Relaxed structures from a DFT study of the fcc Rh(111) / 1 atomic plane of hcp Ti(0001) / fcc Rh(111) junction

They can include metastable forms and reference structures, such as a clean host or a free molecule. Learned potentials proposed many of the starting structures, and made any amorphous part.

The stack (Rh160Ti13), relaxed in r2SCAN under constraints:
173
Lattice="10.6948 0 0 -5.3474 9.262 0 0 0 35" pbc="T T F"
Rh 0 1.544 6.5
Rh 2.674 1.544 6.5
Rh 5.347 1.544 6.5
Rh 8.021 1.544 6.5
Rh -1.337 3.859 6.5
Rh 1.337 3.859 6.5
Rh 4.011 3.859 6.5
Rh 6.684 3.859 6.5
Rh -2.674 6.175 6.5
Rh 0 6.175 6.5
Rh 2.674 6.175 6.5
Rh 5.347 6.175 6.5
Rh -4.011 8.49 6.5
Rh -1.337 8.49 6.5
Rh 1.337 8.49 6.5
Rh 4.011 8.49 6.5
Rh 1.337 0.772 8.7
Rh 4.011 0.772 8.7
Rh 6.684 0.772 8.7
Rh 9.358 0.772 8.7
Rh 0 3.087 8.7
Rh 2.674 3.087 8.7
Rh 5.347 3.087 8.7
Rh 8.021 3.087 8.7
Rh -1.337 5.403 8.7
Rh 1.337 5.403 8.7
Rh 4.011 5.403 8.7
Rh 6.684 5.403 8.7
Rh -2.674 7.718 8.7
Rh 0 7.718 8.7
Rh 2.674 7.718 8.7
Rh 5.347 7.718 8.7
Rh -0.002 0.002 10.877
Rh 1.336 2.314 10.877
Rh 4 2.32 10.87
Rh 6.676 2.313 10.866
Rh 9.356 2.306 10.87
Rh -2.671 4.626 10.866
Rh 0.005 4.621 10.873
Rh 2.674 4.64 10.871
Rh 5.346 4.637 10.866
Rh -1.333 6.939 10.871
Rh 1.335 6.946 10.874
Rh -4.006 6.951 10.87
Rh 4.013 6.957 10.873
Rh -2.679 9.261 10.877
Rh -0.014 9.26 10.874
Rh 2.662 9.26 10.871
Rh 2.684 1.54 13.08
Rh 7.991 1.548 13.064
Rh -0.004 1.557 13.08
Rh 5.331 1.562 13.063
Rh -1.346 3.837 13.063
Rh 1.362 3.861 13.083
Rh 4.027 3.883 13.065
Rh 6.683 3.86 13.059
Rh -2.664 6.148 13.064
Rh 0.013 6.137 13.066
Rh 2.698 6.207 13.066
Rh 5.369 6.18 13.063
Rh -4.021 8.482 13.079
Rh -1.351 8.467 13.082
Rh 1.295 8.497 13.067
Rh 3.995 8.514 13.082
Rh 1.461 5.398 15.334
Rh -0.066 7.615 15.332
Rh 2.618 7.829 15.333
Rh 3.971 0.707 15.378
Rh 1.337 0.773 15.378
Rh 6.583 0.778 15.352
Rh 9.357 0.823 15.368
Rh 7.993 3.049 15.361
Rh 0.076 3.086 15.379
Rh 2.717 3.064 15.369
Rh 5.326 3.131 15.36
Rh -1.291 5.314 15.352
Rh 6.732 5.4 15.361
Rh 4.066 5.489 15.353
Rh -2.715 7.693 15.368
Rh 5.312 7.787 15.379
Ti 10.492 0.107 17.419
Ti 7.812 1.015 17.419
Ti 4.755 1.785 17.419
Ti 1.529 2.437 17.419
Ti -1.251 3.226 17.419
Ti 6.683 3.86 17.419
Ti 3.657 4.304 17.419
Ti 0.494 5.4 17.419
Ti -2.114 6.26 17.419
Ti 5.85 6.567 17.419
Ti 3.095 6.993 17.419
Ti 0.416 8.447 17.419
Ti -2.667 9.035 17.419
Rh 3.965 0.708 19.46
Rh 1.332 0.773 19.46
Rh 6.578 0.779 19.486
Rh 9.352 0.823 19.47
Rh 7.989 3.049 19.477
Rh 0.072 3.087 19.459
Rh 2.712 3.066 19.471
Rh 5.322 3.132 19.477
Rh -1.296 5.314 19.486
Rh 1.455 5.399 19.506
Rh 6.727 5.4 19.477
Rh 4.061 5.489 19.487
Rh -0.072 7.615 19.505
Rh -2.721 7.694 19.469
Rh 2.612 7.83 19.504
Rh 5.306 7.787 19.459
Rh 2.679 1.541 21.758
Rh 7.986 1.549 21.773
Rh -0.009 1.558 21.758
Rh 5.326 1.563 21.775
Rh -1.351 3.837 21.776
Rh 1.357 3.862 21.756
Rh 4.022 3.884 21.773
Rh 6.678 3.86 21.779
Rh -2.668 6.149 21.774
Rh 0.008 6.138 21.772
Rh 2.693 6.208 21.772
Rh 5.365 6.18 21.776
Rh -4.026 8.483 21.758
Rh -1.356 8.468 21.756
Rh 1.29 8.498 21.771
Rh 3.99 8.514 21.756
Rh 2.664 -0.001 23.961
Rh 5.329 -0.001 23.964
Rh 10.688 0.003 23.961
Rh 1.332 2.315 23.962
Rh 3.995 2.32 23.968
Rh 6.671 2.314 23.972
Rh 9.352 2.307 23.968
Rh 0 4.622 23.965
Rh 2.67 4.641 23.967
Rh 5.342 4.638 23.972
Rh 8.019 4.627 23.973
Rh -1.338 6.94 23.967
Rh 1.33 6.947 23.964
Rh -4.01 6.952 23.969
Rh 4.008 6.957 23.965
Rh 2.657 9.26 23.967
Rh 1.332 0.773 26.138
Rh 4.006 0.773 26.138
Rh 6.68 0.773 26.138
Rh 9.353 0.773 26.138
Rh -0.005 3.088 26.138
Rh 2.669 3.088 26.138
Rh 5.343 3.088 26.138
Rh 8.017 3.088 26.138
Rh -1.341 5.404 26.138
Rh 1.332 5.404 26.138
Rh 4.006 5.404 26.138
Rh 6.68 5.404 26.138
Rh -2.678 7.719 26.138
Rh -0.005 7.719 26.138
Rh 2.669 7.719 26.138
Rh 5.343 7.719 26.138
Rh -0.005 1.544 28.338
Rh 2.669 1.544 28.338
Rh 5.343 1.544 28.338
Rh 8.017 1.544 28.338
Rh -1.341 3.86 28.338
Rh 1.332 3.86 28.338
Rh 4.006 3.86 28.338
Rh 6.68 3.86 28.338
Rh -2.678 6.175 28.338
Rh -0.005 6.175 28.338
Rh 2.669 6.175 28.338
Rh 5.343 6.175 28.338
Rh -4.015 8.491 28.338
Rh -1.341 8.491 28.338
Rh 1.332 8.491 28.338
Rh 4.006 8.491 28.338

The stack (Rh160Ti13), relaxed in r2SCAN under constraints:
173
Lattice="10.6948 0 0 -5.3474 9.262 0 0 0 35" pbc="T T F"
Rh 0 1.544 6.5
Rh 2.674 1.544 6.5
Rh 5.347 1.544 6.5
Rh 8.021 1.544 6.5
Rh -1.337 3.859 6.5
Rh 1.337 3.859 6.5
Rh 4.011 3.859 6.5
Rh 6.684 3.859 6.5
Rh -2.674 6.175 6.5
Rh 0 6.175 6.5
Rh 2.674 6.175 6.5
Rh 5.347 6.175 6.5
Rh -4.011 8.49 6.5
Rh -1.337 8.49 6.5
Rh 1.337 8.49 6.5
Rh 4.011 8.49 6.5
Rh 1.337 0.772 8.7
Rh 4.011 0.772 8.7
Rh 6.684 0.772 8.7
Rh 9.358 0.772 8.7
Rh 0 3.087 8.7
Rh 2.674 3.087 8.7
Rh 5.347 3.087 8.7
Rh 8.021 3.087 8.7
Rh -1.337 5.403 8.7
Rh 1.337 5.403 8.7
Rh 4.011 5.403 8.7
Rh 6.684 5.403 8.7
Rh -2.674 7.718 8.7
Rh 0 7.718 8.7
Rh 2.674 7.718 8.7
Rh 5.347 7.718 8.7
Rh 0.005 0.006 10.87
Rh 8.017 0 10.872
Rh 1.334 2.316 10.868
Rh 3.999 2.319 10.872
Rh 6.671 2.313 10.871
Rh 9.349 2.309 10.87
Rh -0.002 4.621 10.871
Rh 2.668 4.64 10.871
Rh 5.34 4.636 10.867
Rh 8.017 4.625 10.867
Rh -4.007 6.947 10.867
Rh -1.332 6.939 10.87
Rh 1.335 6.946 10.872
Rh 4.011 6.956 10.871
Rh -2.668 9.26 10.871
Rh -0.003 9.26 10.872
Rh 2.664 1.531 13.072
Rh -0.01 1.558 13.072
Rh 5.311 1.558 13.06
Rh 7.979 1.55 13.071
Rh -1.363 3.849 13.07
Rh 1.349 3.861 13.072
Rh 4.01 3.886 13.071
Rh 6.667 3.868 13.062
Rh 0.003 6.139 13.062
Rh -2.675 6.158 13.062
Rh 2.696 6.207 13.072
Rh 5.36 6.185 13.062
Rh -3.991 8.476 13.07
Rh -1.324 8.454 13.071
Rh 1.335 8.491 13.073
Rh 4.037 8.515 13.061
Rh 3.94 0.713 15.346
Rh 6.547 0.753 15.326
Rh 9.34 0.864 15.346
Rh 1.422 5.372 15.347
Rh 0.085 7.611 15.328
Rh 2.725 7.847 15.329
Rh 1.308 0.796 15.36
Rh 0.032 3.101 15.359
Rh 2.666 3.051 15.359
Rh 5.269 3.113 15.359
Rh 7.937 3.052 15.374
Rh -1.323 5.325 15.361
Rh 6.682 5.404 15.363
Rh 4.018 5.493 15.374
Rh -2.602 7.667 15.373
Rh 5.407 7.773 15.36
Ti 7.506 0.848 17.412
Ti 4.418 1.827 17.412
Ti 1.333 2.317 17.412
Ti -1.421 3.023 17.412
Ti 6.478 3.756 17.412
Ti 3.322 4.35 17.413
Ti 0.213 5.234 17.412
Ti -2.487 6.053 17.411
Ti 5.354 6.403 17.412
Ti 2.321 6.968 17.412
Ti -0.484 8.396 17.411
Ti -3.25 8.84 17.411
Ti 4.714 9.151 17.411
Rh 7.931 3.051 19.45
Rh 3.933 0.712 19.477
Rh 1.301 0.795 19.463
Rh 6.54 0.752 19.495
Rh 9.334 0.862 19.477
Rh 0.027 3.1 19.465
Rh 2.66 3.051 19.465
Rh 5.263 3.114 19.464
Rh -1.329 5.323 19.463
Rh 1.416 5.371 19.478
Rh 6.676 5.403 19.46
Rh 4.012 5.493 19.451
Rh 0.078 7.61 19.496
Rh -2.609 7.666 19.45
Rh 2.718 7.847 19.497
Rh 5.4 7.772 19.463
Rh 2.657 1.53 21.751
Rh 7.972 1.549 21.752
Rh -0.018 1.556 21.752
Rh 5.304 1.557 21.762
Rh -1.37 3.847 21.754
Rh 1.342 3.86 21.752
Rh 4.003 3.885 21.753
Rh 6.66 3.867 21.761
Rh -0.004 6.138 21.762
Rh -2.682 6.156 21.761
Rh 2.689 6.206 21.752
Rh 5.353 6.183 21.761
Rh -3.999 8.475 21.753
Rh -1.332 8.453 21.752
Rh 1.327 8.49 21.751
Rh 4.03 8.513 21.763
Rh -0.003 0.005 23.953
Rh 8.009 -0.001 23.952
Rh 1.326 2.314 23.956
Rh 3.991 2.318 23.952
Rh 6.663 2.312 23.953
Rh 9.341 2.307 23.953
Rh -0.01 4.62 23.953
Rh 2.66 4.639 23.953
Rh 5.332 4.635 23.956
Rh 8.009 4.624 23.956
Rh -1.34 6.938 23.953
Rh 1.327 6.945 23.951
Rh 6.68 6.946 23.956
Rh 4.003 6.955 23.953
Rh -2.676 9.259 23.953
Rh -0.011 9.259 23.952
Rh 1.328 0.771 26.123
Rh 4.002 0.771 26.123
Rh 6.676 0.771 26.123
Rh 9.349 0.771 26.123
Rh -0.009 3.086 26.123
Rh 2.665 3.086 26.123
Rh 5.339 3.086 26.123
Rh 8.013 3.086 26.123
Rh -1.345 5.402 26.123
Rh 1.328 5.402 26.123
Rh 4.002 5.402 26.123
Rh 6.676 5.402 26.123
Rh -2.682 7.717 26.123
Rh -0.009 7.717 26.123
Rh 2.665 7.717 26.123
Rh 5.339 7.717 26.123
Rh -0.009 1.542 28.324
Rh 2.665 1.542 28.324
Rh 5.339 1.542 28.324
Rh 8.013 1.542 28.324
Rh -1.345 3.858 28.324
Rh 1.328 3.858 28.324
Rh 4.002 3.858 28.324
Rh 6.676 3.858 28.324
Rh -2.682 6.173 28.324
Rh -0.009 6.173 28.324
Rh 2.665 6.173 28.324
Rh 5.339 6.173 28.324
Rh -4.019 8.489 28.324
Rh -1.345 8.489 28.324
Rh 1.328 8.489 28.324
Rh 4.002 8.489 28.324

The stack (Rh160Ti13), relaxed in r2SCAN under constraints:
173
Lattice="10.6948 0 0 -5.3474 9.262 0 0 0 35" pbc="T T F"
Rh 0 1.544 6.5
Rh 2.674 1.544 6.5
Rh 5.347 1.544 6.5
Rh 8.021 1.544 6.5
Rh -1.337 3.859 6.5
Rh 1.337 3.859 6.5
Rh 4.011 3.859 6.5
Rh 6.684 3.859 6.5
Rh -2.674 6.175 6.5
Rh 0 6.175 6.5
Rh 2.674 6.175 6.5
Rh 5.347 6.175 6.5
Rh -4.011 8.49 6.5
Rh -1.337 8.49 6.5
Rh 1.337 8.49 6.5
Rh 4.011 8.49 6.5
Rh 1.337 0.772 8.7
Rh 4.011 0.772 8.7
Rh 6.684 0.772 8.7
Rh 9.358 0.772 8.7
Rh 0 3.087 8.7
Rh 2.674 3.087 8.7
Rh 5.347 3.087 8.7
Rh 8.021 3.087 8.7
Rh -1.337 5.403 8.7
Rh 1.337 5.403 8.7
Rh 4.011 5.403 8.7
Rh 6.684 5.403 8.7
Rh -2.674 7.718 8.7
Rh 0 7.718 8.7
Rh 2.674 7.718 8.7
Rh 5.347 7.718 8.7
Rh 2.669 0.01 10.869
Rh 5.344 0.001 10.87
Rh 10.685 0.002 10.866
Rh 1.325 2.322 10.872
Rh 4.008 2.316 10.871
Rh 6.681 2.315 10.871
Rh 9.346 2.315 10.872
Rh -2.667 4.635 10.871
Rh -0.003 4.631 10.87
Rh 2.675 4.623 10.871
Rh 5.354 4.628 10.869
Rh 1.333 6.936 10.872
Rh 4.009 6.94 10.866
Rh -4.008 6.951 10.866
Rh -1.335 6.953 10.871
Rh 2.663 9.255 10.869
Rh -0.025 1.533 13.07
Rh 5.345 1.544 13.072
Rh 8.003 1.51 13.071
Rh 2.644 1.566 13.059
Rh -1.333 3.849 13.078
Rh 1.34 3.87 13.078
Rh 4.045 3.863 13.07
Rh 6.715 3.873 13.059
Rh -2.674 6.201 13.07
Rh -0.015 6.174 13.078
Rh 2.693 6.161 13.07
Rh 5.361 6.182 13.055
Rh -4.026 8.501 13.054
Rh -1.36 8.522 13.07
Rh 1.329 8.456 13.059
Rh 4.007 8.475 13.055
Rh 6.6 0.664 15.33
Rh 1.278 0.838 15.346
Rh 3.958 0.898 15.329
Rh 5.481 3.07 15.329
Rh 6.769 5.421 15.346
Rh 2.645 7.636 15.345
Rh 5.347 7.719 15.329
Rh 9.284 0.729 15.365
Rh 8.086 3.035 15.353
Rh 0.023 3.116 15.378
Rh 2.686 3.171 15.352
Rh -1.325 5.369 15.38
Rh 1.3 5.41 15.38
Rh 4.084 5.362 15.365
Rh -0.08 7.689 15.352
Rh -2.676 7.804 15.365
Ti 3.813 8.375 17.349
Ti 4.398 0.037 17.416
Ti 7.128 1.475 17.418
Ti -0.808 1.911 17.424
Ti 1.926 2.224 17.43
Ti 4.517 3.121 17.417
Ti 7.644 4.169 17.429
Ti 2.759 5.293 17.425
Ti 5.546 6.061 17.35
Ti -1.954 6.691 17.425
Ti 1.123 7.505 17.428
Ti -4.01 8.721 17.351
Ti -0.001 4.633 17.481
Rh 9.318 0.699 19.434
Rh 1.291 0.792 19.435
Rh 4.093 5.411 19.435
Rh 6.72 5.434 19.434
Rh 2.678 7.675 19.433
Rh 5.345 7.721 19.39
Rh -2.722 7.791 19.435
Rh 6.624 0.665 19.498
Rh 3.942 0.88 19.495
Rh 8.079 2.998 19.479
Rh 0.05 3.088 19.481
Rh 5.47 3.096 19.497
Rh 2.721 3.187 19.479
Rh -1.366 5.362 19.482
Rh 1.311 5.452 19.482
Rh -0.111 7.715 19.479
Rh 2.651 0.028 21.742
Rh 10.68 0.005 21.737
Rh 5.374 4.638 21.742
Rh 4.011 6.94 21.737
Rh -4.007 6.958 21.737
Rh 2.658 9.236 21.742
Rh -1.312 2.307 21.768
Rh 1.347 2.344 21.762
Rh 6.712 2.285 21.766
Rh 4.02 2.362 21.766
Rh -0.004 4.633 21.779
Rh 8.033 4.607 21.762
Rh 2.665 4.664 21.768
Rh -1.364 6.929 21.768
Rh 1.303 6.949 21.763
Rh -0.049 9.253 21.766
Rh 1.329 0.778 23.948
Rh 9.347 0.768 23.947
Rh 4.015 5.403 23.947
Rh 6.685 5.406 23.947
Rh -2.68 7.73 23.947
Rh 2.668 7.716 23.947
Rh 5.343 7.721 23.936
Rh 4.003 0.783 23.953
Rh 6.674 0.767 23.953
Rh -0.004 3.088 23.965
Rh 2.676 3.093 23.957
Rh 5.352 3.088 23.953
Rh 8.015 3.082 23.958
Rh -1.343 5.406 23.964
Rh 1.333 5.407 23.964
Rh -0.011 7.726 23.958
Rh -0.002 1.546 26.122
Rh 2.671 1.546 26.122
Rh 5.345 1.546 26.122
Rh 8.019 1.546 26.122
Rh -1.339 3.861 26.122
Rh 1.334 3.861 26.122
Rh 4.008 3.861 26.122
Rh 6.682 3.861 26.122
Rh -2.676 6.177 26.122
Rh -0.002 6.177 26.122
Rh 2.671 6.177 26.122
Rh 5.345 6.177 26.122
Rh -4.013 8.492 26.122
Rh -1.339 8.492 26.122
Rh 1.334 8.492 26.122
Rh 4.008 8.492 26.122
Rh 2.671 0.002 28.322
Rh 5.345 0.002 28.322
Rh 8.019 0.002 28.322
Rh 10.692 0.002 28.322
Rh 1.334 2.318 28.322
Rh 4.008 2.318 28.322
Rh 6.682 2.318 28.322
Rh 9.355 2.318 28.322
Rh -0.002 4.633 28.322
Rh 2.671 4.633 28.322
Rh 5.345 4.633 28.322
Rh 8.019 4.633 28.322
Rh -1.339 6.949 28.322
Rh 1.334 6.949 28.322
Rh 4.008 6.949 28.322
Rh 6.682 6.949 28.322

The stack (Rh160Ti13), relaxed in r2SCAN under constraints:
173
Lattice="10.6948 0 0 -5.3474 9.262 0 0 0 35" pbc="T T F"
Rh 1.241 0.347 6.5
Rh 3.915 0.347 6.5
Rh 6.589 0.347 6.5
Rh 9.262 0.347 6.5
Rh -0.096 2.663 6.5
Rh 2.578 2.663 6.5
Rh 5.252 2.663 6.5
Rh 7.925 2.663 6.5
Rh -1.432 4.978 6.5
Rh 1.241 4.978 6.5
Rh 3.915 4.978 6.5
Rh 6.589 4.978 6.5
Rh -2.769 7.294 6.5
Rh -0.096 7.294 6.5
Rh 2.578 7.294 6.5
Rh 5.252 7.294 6.5
Rh 1.241 1.891 8.7
Rh 3.915 1.891 8.7
Rh 6.589 1.891 8.7
Rh 9.262 1.891 8.7
Rh -0.096 4.207 8.7
Rh 2.578 4.207 8.7
Rh 5.252 4.207 8.7
Rh 7.925 4.207 8.7
Rh -1.432 6.522 8.7
Rh 1.241 6.522 8.7
Rh 3.915 6.522 8.7
Rh 6.589 6.522 8.7
Rh -2.769 8.837 8.7
Rh -0.096 8.837 8.7
Rh 2.578 8.837 8.7
Rh 5.252 8.837 8.7
Rh -0.098 1.119 10.86
Rh 2.58 1.122 10.867
Rh 5.259 1.117 10.876
Rh 7.924 1.114 10.868
Rh -1.438 3.438 10.867
Rh 1.234 3.438 10.868
Rh 3.913 3.432 10.879
Rh 6.589 3.437 10.879
Rh 2.57 5.744 10.876
Rh -2.773 5.759 10.875
Rh -0.106 5.754 10.87
Rh 5.247 5.752 10.878
Rh -4.104 8.069 10.868
Rh -1.428 8.071 10.87
Rh 1.241 8.057 10.871
Rh 3.912 8.061 10.867
Rh 6.61 0.318 13.073
Rh 9.276 0.335 13.056
Rh 1.243 0.367 13.056
Rh 3.924 0.391 13.059
Rh 7.919 2.635 13.074
Rh -0.115 2.657 13.056
Rh 2.555 2.682 13.074
Rh 5.266 2.667 13.084
Rh -1.476 4.965 13.059
Rh 1.203 4.973 13.073
Rh 3.909 4.965 13.084
Rh 6.578 4.991 13.083
Rh -2.756 7.329 13.073
Rh -0.097 7.294 13.07
Rh 2.61 7.264 13.06
Rh 5.278 7.304 13.074
Rh -0.095 1.12 15.344
Rh -0.228 5.767 15.335
Rh 1.294 7.942 15.337
Rh -1.351 8.174 15.337
Rh 7.929 1.033 15.38
Rh 2.605 1.204 15.359
Rh 5.33 1.151 15.367
Rh -1.519 3.416 15.358
Rh 3.952 3.429 15.403
Rh 1.165 3.477 15.379
Rh 6.576 3.47 15.402
Rh 2.566 5.668 15.366
Rh 5.229 5.721 15.401
Rh -2.833 5.803 15.366
Rh 3.976 8.001 15.361
Rh -4.032 8.112 15.378
Ti 9.263 0.116 17.36
Ti 1.437 0.469 17.358
Ti 4.131 1.33 17.438
Ti 7.211 2.152 17.433
Ti -0.3 2.778 17.359
Ti 2.49 3.538 17.433
Ti -2.393 4.678 17.439
Ti 0.727 5.713 17.42
Ti 3.317 6.615 17.439
Ti 6.049 6.934 17.431
Ti -1.882 7.373 17.42
Ti 0.86 8.801 17.42
Ti 5.251 4.207 17.5
Rh 7.968 1.05 19.448
Rh -0.1 1.12 19.402
Rh 2.569 1.164 19.448
Rh -1.473 3.407 19.449
Rh 1.153 3.429 19.446
Rh -4.074 8.142 19.446
Rh 5.358 1.124 19.491
Rh 3.934 3.388 19.495
Rh 6.613 3.478 19.495
Rh -0.224 5.745 19.506
Rh 2.523 5.653 19.491
Rh -2.833 5.844 19.49
Rh 5.195 5.755 19.494
Rh 1.302 7.96 19.506
Rh 3.952 8.048 19.451
Rh -1.379 8.176 19.508
Rh 1.235 1.9 21.752
Rh 3.942 1.891 21.778
Rh 6.61 1.911 21.783
Rh 9.253 1.883 21.752
Rh -0.128 4.203 21.757
Rh 2.58 4.177 21.783
Rh 5.249 4.207 21.794
Rh 7.908 4.233 21.777
Rh 1.225 6.479 21.781
Rh 3.897 6.496 21.778
Rh 6.557 6.533 21.782
Rh -1.466 6.556 21.78
Rh -0.053 8.848 21.781
Rh 2.594 8.813 21.757
Rh 5.259 8.836 21.752
Rh -2.76 8.866 21.757
Rh -0.098 1.12 23.953
Rh 2.577 1.125 23.964
Rh 5.256 1.115 23.974
Rh 7.926 1.111 23.964
Rh -1.44 3.434 23.964
Rh 1.231 3.437 23.964
Rh 3.912 3.434 23.981
Rh 6.589 3.435 23.981
Rh 2.569 5.747 23.974
Rh -2.77 5.759 23.974
Rh -0.106 5.752 23.969
Rh 5.25 5.753 23.981
Rh -4.101 8.073 23.964
Rh -1.429 8.073 23.969
Rh 1.243 8.058 23.969
Rh 3.917 8.063 23.964
Rh 1.238 0.348 26.14
Rh 3.911 0.348 26.14
Rh 6.585 0.348 26.14
Rh 9.259 0.348 26.14
Rh -0.099 2.664 26.14
Rh 2.575 2.664 26.14
Rh 5.248 2.664 26.14
Rh 7.922 2.664 26.14
Rh -1.436 4.979 26.14
Rh 1.238 4.979 26.14
Rh 3.911 4.979 26.14
Rh 6.585 4.979 26.14
Rh -2.773 7.295 26.14
Rh -0.099 7.295 26.14
Rh 2.575 7.295 26.14
Rh 5.248 7.295 26.14
Rh 1.238 1.892 28.341
Rh 3.911 1.892 28.341
Rh 6.585 1.892 28.341
Rh 9.259 1.892 28.341
Rh -0.099 4.207 28.341
Rh 2.575 4.207 28.341
Rh 5.248 4.207 28.341
Rh 7.922 4.207 28.341
Rh -1.436 6.523 28.341
Rh 1.238 6.523 28.341
Rh 3.911 6.523 28.341
Rh 6.585 6.523 28.341
Rh -2.773 8.838 28.341
Rh -0.099 8.838 28.341
Rh 2.575 8.838 28.341
Rh 5.248 8.838 28.341

The stack (Rh158Ti13), relaxed in r2SCAN under constraints:
171
Lattice="10.6948 0 0 -5.3474 9.262 0 0 0 35" pbc="T T F"
Rh 0 1.544 6.5
Rh 2.674 1.544 6.5
Rh 5.347 1.544 6.5
Rh 8.021 1.544 6.5
Rh -1.337 3.859 6.5
Rh 1.337 3.859 6.5
Rh 4.011 3.859 6.5
Rh 6.684 3.859 6.5
Rh -2.674 6.175 6.5
Rh 0 6.175 6.5
Rh 2.674 6.175 6.5
Rh 5.347 6.175 6.5
Rh -4.011 8.49 6.5
Rh -1.337 8.49 6.5
Rh 1.337 8.49 6.5
Rh 4.011 8.49 6.5
Rh 1.337 0.772 8.7
Rh 4.011 0.772 8.7
Rh 6.684 0.772 8.7
Rh 9.358 0.772 8.7
Rh 0 3.087 8.7
Rh 2.674 3.087 8.7
Rh 5.347 3.087 8.7
Rh 8.021 3.087 8.7
Rh -1.337 5.403 8.7
Rh 1.337 5.403 8.7
Rh 4.011 5.403 8.7
Rh 6.684 5.403 8.7
Rh -2.674 7.718 8.7
Rh 0 7.718 8.7
Rh 2.674 7.718 8.7
Rh 5.347 7.718 8.7
Rh 2.663 0.008 10.872
Rh 5.336 0.012 10.866
Rh 8.019 0 10.851
Rh -1.325 2.318 10.865
Rh 1.342 2.317 10.882
Rh 4.003 2.32 10.882
Rh 6.685 2.316 10.866
Rh -2.671 4.629 10.87
Rh 0.009 4.634 10.872
Rh 2.67 4.623 10.883
Rh 5.343 4.62 10.872
Rh 1.332 6.949 10.865
Rh 4.002 6.933 10.865
Rh 6.678 6.943 10.87
Rh -1.341 6.951 10.87
Rh 5.344 9.259 10.867
Rh 8.056 1.546 13.026
Rh 1.315 8.521 13.026
Rh 3.992 8.458 13.027
Rh 0.019 1.537 13.088
Rh 2.683 1.55 13.115
Rh 5.341 1.565 13.087
Rh 1.334 3.848 13.116
Rh 6.693 3.848 13.073
Rh -1.314 3.873 13.055
Rh 3.999 3.866 13.116
Rh 5.345 6.147 13.055
Rh -2.675 6.176 13.06
Rh 0.003 6.19 13.073
Rh 2.656 6.161 13.087
Rh -4.027 8.488 13.073
Rh -1.362 8.506 13.055
Rh 9.428 0.669 15.27
Rh 6.74 0.883 15.266
Rh 8.159 3.07 15.285
Rh -1.296 5.426 15.302
Rh 6.683 5.356 15.302
Rh 5.262 7.608 15.283
Rh -2.715 7.742 15.302
Rh 2.549 7.711 15.268
Rh -0.054 7.847 15.283
Rh 1.387 0.823 15.403
Rh 4.041 0.854 15.443
Rh 0.056 3.021 15.444
Rh 5.28 3.106 15.405
Rh 1.355 5.336 15.404
Rh 3.925 5.389 15.442
Rh 2.674 3.088 15.79
Ti 6.851 3.378 17.235
Ti 0.33 6.562 17.235
Ti -4.513 8.584 17.233
Ti -2.676 6.175 17.269
Ti 6.368 0.082 17.374
Ti 8.915 1.389 17.376
Ti 3.427 7.789 17.376
Ti -1.731 8.776 17.449
Ti -0.895 4.056 17.452
Ti 5.295 5.692 17.451
Ti 1.177 2.128 17.826
Ti 4.25 2.272 17.829
Ti 2.589 4.86 17.827
Rh 10.543 0.044 19.253
Rh 2.435 0.463 19.281
Rh 6.718 2.162 19.255
Rh 5.061 4.193 19.282
Rh 0.519 4.606 19.283
Rh 7.828 4.631 19.261
Rh -1.244 6.78 19.26
Rh -3.917 7.11 19.259
Rh 1.449 7.054 19.254
Rh 8.02 0 19.411
Rh 5.12 0.068 19.419
Rh -1.165 2.476 19.42
Rh 4.062 6.715 19.422
Rh 2.67 3.086 19.576
Rh 8.033 1.55 21.622
Rh 0.015 1.554 21.607
Rh 5.32 1.554 21.604
Rh 6.659 3.833 21.571
Rh -1.354 3.9 21.607
Rh 2.669 6.15 21.606
Rh -2.679 6.173 21.577
Rh 0.026 6.169 21.572
Rh 5.385 6.162 21.609
Rh -4.028 8.518 21.571
Rh -1.373 8.458 21.606
Rh 1.317 8.5 21.622
Rh 4.003 8.47 21.622
Rh 2.676 1.541 21.707
Rh 1.327 3.85 21.706
Rh 4.002 3.866 21.707
Rh 10.686 0.001 23.811
Rh 1.327 2.306 23.848
Rh 4.012 2.314 23.847
Rh 6.678 2.31 23.811
Rh 9.351 2.322 23.818
Rh -0.021 4.636 23.828
Rh 2.663 4.637 23.847
Rh 5.355 4.638 23.828
Rh 8.008 4.633 23.808
Rh -4.011 6.95 23.808
Rh -1.342 6.937 23.808
Rh 1.333 6.946 23.811
Rh 4.012 6.941 23.817
Rh -2.679 9.243 23.827
Rh -0.014 9.256 23.816
Rh 2.668 9.26 23.821
Rh 1.333 0.77 25.993
Rh 4.006 0.77 25.993
Rh 6.68 0.77 25.993
Rh 9.354 0.77 25.993
Rh -0.004 3.086 25.993
Rh 2.669 3.086 25.993
Rh 5.343 3.086 25.993
Rh 8.017 3.086 25.993
Rh -1.341 5.401 25.993
Rh 1.333 5.401 25.993
Rh 4.006 5.401 25.993
Rh 6.68 5.401 25.993
Rh -2.678 7.717 25.993
Rh -0.004 7.717 25.993
Rh 2.669 7.717 25.993
Rh 5.343 7.717 25.993
Rh -0.004 1.542 28.193
Rh 2.669 1.542 28.193
Rh 5.343 1.542 28.193
Rh 8.017 1.542 28.193
Rh -1.341 3.857 28.193
Rh 1.333 3.857 28.193
Rh 4.006 3.857 28.193
Rh 6.68 3.857 28.193
Rh -2.678 6.173 28.193
Rh -0.004 6.173 28.193
Rh 2.669 6.173 28.193
Rh 5.343 6.173 28.193
Rh -4.015 8.488 28.193
Rh -1.341 8.488 28.193
Rh 1.333 8.488 28.193
Rh 4.006 8.488 28.193
